Relaxed crystal structures

Cu2TiO5 (P63/mmc), relaxed in r2SCAN:
{"group": "P6_3/mmc", "cell": {"a": 3.406, "c": 18.506}, "sites": [["Cu", "4f", "1/3", "2/3", 0.0576], ["Ti", "2c", "1/3", "2/3", 0.25], ["O", "2d", "1/3", "2/3", 0.75], ["O", "4f", "1/3", "2/3", 0.1519], ["O", "4f", "1/3", "2/3", 0.5434]]}

Cu2TiO5 (Pnnm), relaxed in r2SCAN:
{"group": "Pnnm", "cell": {"a": 3.726, "b": 9.954, "c": 5.021}, "sites": [["Ti", "2a", 0, 0, 0], ["O", "2d", 0.5, 0, 0], ["Cu", "4g", 0.2763, 0.2576, 0], ["O", "8h", 0.0452, 0.1546, 0.2511]]}

Cu2TiO5 (P-1), relaxed in r2SCAN:
{"group": "P-1", "cell": {"a": 3.718, "b": 49.033, "c": 5.199, "alpha": 91.44, "beta": 108.26, "gamma": 91.73}, "sites": [["Ti", "2i", 0.3511, 0.0113, 0.2201], ["Ti", "2i", 0.2631, 0.0855, 0.9908], ["Ti", "2i", 0.5594, 0.0626, 0.5502], ["Ti", "2i", 0.1741, 0.1604, 0.7716], ["Ti", "2i", 0.4644, 0.1364, 0.3273], ["O", "2i", 0.5623, 0.024, 0.5947], ["O", "2i", 0.1805, 0.9923, 0.855], ["O", "2i", 0.4654, 0.0977, 0.3652], ["O", "2i", 0.3496, 0.05, 0.175], ["O", "2i", 0.0917, 0.0661, 0.627], ["O", "2i", 0.7309, 0.0821, 0.9144], ["O", "2i", 0.3311, 0.1717, 0.1386], ["O", "2i", 0.2719, 0.1245, 0.9508], ["O", "2i", 0.9999, 0.139, 0.4114], ["O", "2i", 0.6421, 0.1575, 0.6893], ["Cu", "2i", 0.1207, 0.228, 0.8029], ["Cu", "2i", 0.8321, 0.2512, 0.2632], ["Cu", "2i", 0.4357, 0.2037, 0.3521], ["O", "2i", 0.5721, 0.2209, 0.0682], ["O", "2i", 0.6714, 0.2362, 0.5363], ["O", "2i", 0.0698, 0.2591, 1.0008], ["O", "2i", 0.1632, 0.1969, 0.6062], ["Cu", "2i", 0.1686, 0.3101, 0.332], ["Cu", "2i", 0.8537, 0.287, 0.7761], ["Cu", "2i", 0.4825, 0.3335, 0.8889], ["O", "2i", 0.6246, 0.3177, 0.6041], ["O", "2i", 0.7122, 0.3027, 1.0598], ["O", "2i", 0.0801, 0.2791, 0.5067], ["O", "2i", 0.2592, 0.3411, 0.1601], ["Cu", "2i", 0.2166, 0.3929, 0.8647], ["Cu", "2i", 0.9301, 0.4153, 0.3284], ["Cu", "2i", 0.5044, 0.3693, 0.4023], ["O", "2i", 0.6637, 0.3851, 0.1283], ["O", "2i", 0.7706, 0.4, 0.5967], ["O", "2i", 0.1538, 0.424, 1.0601], ["O", "2i", 0.2707, 0.3618, 0.6683], ["Cu", "2i", -0.0387, 0.4507, 0.8178], ["O", "2i", 0.1788, 0.4421, 0.5622], ["O", "2i", 0.747, 0.4847, 0.745], ["O", "2i", 0.721, 0.4763, 0.9733]]}

Cu2TiO5 (P1), relaxed in r2SCAN:
{"group": "P1", "cell": {"a": 3.726, "b": 48.45, "c": 5.221, "alpha": 94.41, "beta": 107.8, "gamma": 92.67}, "sites": [["Ti", "1a", 0.351, 0.0113, 0.22], ["Ti", "1a", 0.2963, 0.0866, 1.028], ["Ti", "1a", 0.5864, 0.0647, 0.5724], ["Ti", "1a", 0.2411, 0.1627, 0.8494], ["Ti", "1a", 0.5238, 0.139, 0.3904], ["Ti", "1a", 0.643, 0.9906, 0.7626], ["Ti", "1a", 0.7, 0.9171, -0.0426], ["Ti", "1a", 0.4087, 0.9359, 0.4192], ["Ti", "1a", 0.757, 0.8442, 0.1553], ["Ti", "1a", 0.4731, 0.8592, 0.6268], ["O", "1a", 0.5743, 0.0254, 0.5999], ["O", "1a", 0.1768, 0.9935, 0.8436], ["O", "1a", 0.5083, 0.0998, 0.4081], ["O", "1a", 0.3679, 0.0512, 0.1947], ["O", "1a", 0.1201, 0.0679, 0.653], ["O", "1a", 0.7641, 0.0837, 0.9497], ["O", "1a", 0.4032, 0.1746, 0.2221], ["O", "1a", 0.3244, 0.1266, 1.0098], ["O", "1a", 0.0603, 0.1415, 0.4772], ["O", "1a", 0.7092, 0.16, 0.7655], ["O", "1a", 0.4229, 0.9764, 0.3895], ["O", "1a", 0.8202, 0.0085, 0.1433], ["O", "1a", 0.4848, 0.9017, 0.5931], ["O", "1a", 0.6343, 0.951, 0.7989], ["O", "1a", 0.8794, 0.9339, 0.3437], ["O", "1a", 0.2351, 0.9188, 0.0422], ["O", "1a", 0.5576, 0.8279, 0.8136], ["O", "1a", 0.6979, 0.8769, 0.0125], ["O", "1a", -0.0575, 0.8595, 0.5503], ["O", "1a", 0.2967, 0.8401, 0.2535], ["Cu", "1a", 0.2193, 0.2315, 0.9194], ["Cu", "1a", 0.9403, 0.255, 0.3923], ["Cu", "1a", 0.5231, 0.207, 0.4548], ["O", "1a", 0.6645, 0.2244, 0.1811], ["O", "1a", 0.7763, 0.2397, 0.658], ["O", "1a", 0.1804, 0.263, 0.1341], ["O", "1a", 0.2511, 0.1998, 0.7058], ["Cu", "1a", 0.3032, 0.3149, 0.4971], ["Cu", "1a", 0.9774, 0.2913, 0.9263], ["Cu", "1a", 0.6302, 0.3387, 1.0673], ["O", "1a", 0.7584, 0.3224, 0.773], ["O", "1a", 0.8482, 0.3075, 0.2212], ["O", "1a", 0.1987, 0.2834, 0.6506], ["O", "1a", 0.4075, 0.3465, 0.3446], ["Cu", "1a", 0.3825, 0.3995, 1.0783], ["Cu", "1a", 1.0997, 0.4206, 0.5565], ["Cu", "1a", 0.6612, 0.3748, 0.6018], ["O", "1a", 0.827, 0.3905, 0.3403], ["O", "1a", 0.9244, 0.406, 0.8137], ["O", "1a", 0.3127, 0.4327, 0.2975], ["O", "1a", 0.4298, 0.367, 0.8602], ["Cu", "1a", 1.1181, 0.4626, 1.06], ["Cu", "1a", 0.6181, 0.4626, 0.56], ["O", "1a", 0.364, 0.449, 0.7981], ["O", "1a", 0.8722, 0.4763, 0.322], ["Cu", "1a", 0.7384, 0.7156, 0.6537], ["Cu", "1a", 0.2938, 0.6707, 0.7243], ["Cu", "1a", 0.0115, 0.693, 0.1969], ["O", "1a", -0.014, 0.7227, 0.4163], ["O", "1a", 0.0516, 0.6619, -0.0245], ["O", "1a", 0.448, 0.6836, 0.4508], ["O", "1a", 0.5724, 0.7017, -0.0634], ["Cu", "1a", 0.9333, 0.6103, 0.6234], ["Cu", "1a", 0.2601, 0.6341, 1.1915], ["Cu", "1a", 0.6066, 0.5866, 1.0531], ["O", "1a", 0.479, 0.603, 0.3466], ["O", "1a", 0.3899, 0.6175, 0.8979], ["O", "1a", 1.038, 0.6418, 0.4704], ["O", "1a", 0.8291, 0.5787, 0.7759], ["Cu", "1a", 0.8537, 0.5258, 1.0418], ["Cu", "1a", 1.1364, 0.5047, 0.5636], ["Cu", "1a", 0.5748, 0.5505, 0.5186], ["O", "1a", 0.4088, 0.5347, 0.7799], ["O", "1a", 0.3118, 0.5193, 0.3065], ["O", "1a", 0.9234, 0.4925, 0.8226], ["O", "1a", 0.8065, 0.5583, 1.2603], ["O", "1a", 0.9915, 0.7487, 0.8838], ["O", "1a", 1.2222, 0.7631, 0.8183], ["O", "1a", 0.8133, 0.7945, 0.3213], ["O", "1a", 0.5931, 0.7804, 0.3915]]}

Cu2TiO5 (Imma), relaxed in r2SCAN:
{"group": "Imma", "cell": {"a": 9.953, "b": 6.997, "c": 5.541}, "sites": [["Ti", "4a", 0, 0, 0], ["Cu", "4b", 0, 0, 0.5], ["Cu", "4d", 0.25, 0.25, 0.75], ["O", "4e", 0, 0.25, 0.1175], ["O", "16j", 0.1269, 0.0569, 0.7316]]}

Cu2TiO5 (Cmcm), relaxed in r2SCAN:
{"group": "Cmcm", "cell": {"a": 3.795, "b": 9.464, "c": 9.629}, "sites": [["Ti", "4c", 0, 0.1902, 0.25], ["Cu", "8f", 0, 0.145, 0.5581], ["O", "4c", 0, 0.7571, 0.25], ["O", "8f", 0, 0.0489, 0.121], ["O", "8f", 0, 0.3145, 0.0666]]}

Cu2TiO5 (C2/c), relaxed in r2SCAN:
{"group": "C2/c", "cell": {"a": 9.721, "b": 4.994, "c": 7.086, "beta": 111.59}, "sites": [["Ti", "4a", 0, 0, 0], ["Cu", "8f", 0.1242, 0.5083, 0.2136], ["O", "8f", 0.1887, 0.1499, 0.6534], ["O", "8f", 0.0836, 0.6605, 0.4459], ["O", "4e", 0, 0.1881, 0.25]]}

Cu2TiO5 (C2/m), relaxed in r2SCAN:
{"group": "C2/m", "cell": {"a": 9.436, "b": 3.808, "c": 9.638, "beta": 90.91}, "sites": [["Cu", "4i", 0.1954, 0, 0.2611], ["Cu", "4i", 0.1452, 0, 0.5589], ["Ti", "4i", 0.1366, 0, 0.927], ["O", "4i", 0.7573, 0, 0.2499], ["O", "4i", 0.0498, 0, 0.1158], ["O", "4i", 0.046, 0, 0.3877], ["O", "4i", 0.318, 0, 0.0666], ["O", "4i", 0.3136, 0, 0.4318]]}

Cu2TiO5 (Cmcm), relaxed in r2SCAN+U:
{"group": "Cmcm", "cell": {"a": 3.804, "b": 9.477, "c": 9.646}, "sites": [["Ti", "4c", 0, 0.1912, 0.25], ["Cu", "8f", 0, 0.1449, 0.5576], ["O", "4c", 0, 0.7565, 0.25], ["O", "8f", 0, 0.049, 0.1211], ["O", "8f", 0, 0.314, 0.0676]]}

Cu2TiO5 (C2), relaxed in r2SCAN:
{"group": "C2", "cell": {"a": 9.879, "b": 3.712, "c": 28.226, "beta": 90.55}, "sites": [["Cu", "4c", 0.0149, 0, 0.2749], ["Cu", "4c", 0.0185, 0.273, 0.9091], ["Cu", "4c", 0.0378, 0.5697, 0.8072], ["Cu", "4c", 0.2099, 0.8063, 0.1303], ["Cu", "4c", 0.2357, 0.5441, 0.2326], ["Cu", "4c", 0.2447, 0.2327, 0.0499], ["Ti", "4c", 0.0161, 0.9437, 0.3916], ["Ti", "4c", 0.1424, 0.9367, 0.5203], ["Ti", "4c", 0.2334, 0.4434, 0.3497], ["O", "4c", 0.0426, 0.943, 0.4589], ["O", "4c", 0.0576, 0.4451, 0.3868], ["O", "4c", 0.0811, 0.4534, 0.1448], ["O", "4c", 0.0863, 0.9894, 0.6697], ["O", "4c", 0.0978, 0.8636, 0.2178], ["O", "4c", 0.1143, 0.927, 0.0765], ["O", "4c", 0.114, 0.066, 0.9665], ["O", "4c", 0.1284, 0.7192, 0.7542], ["O", "4c", 0.1436, 0.3915, 0.286], ["O", "4c", 0.1534, 0.3522, 0.9943], ["O", "4c", 0.1595, 0.6036, 0.8954], ["O", "4c", 0.1699, 0.9273, 0.588], ["O", "4c", 0.1701, 0.2053, 0.8206], ["O", "4c", 0.181, 0.4365, 0.5147], ["O", "4c", 0.1915, 0.9383, 0.3547]]}
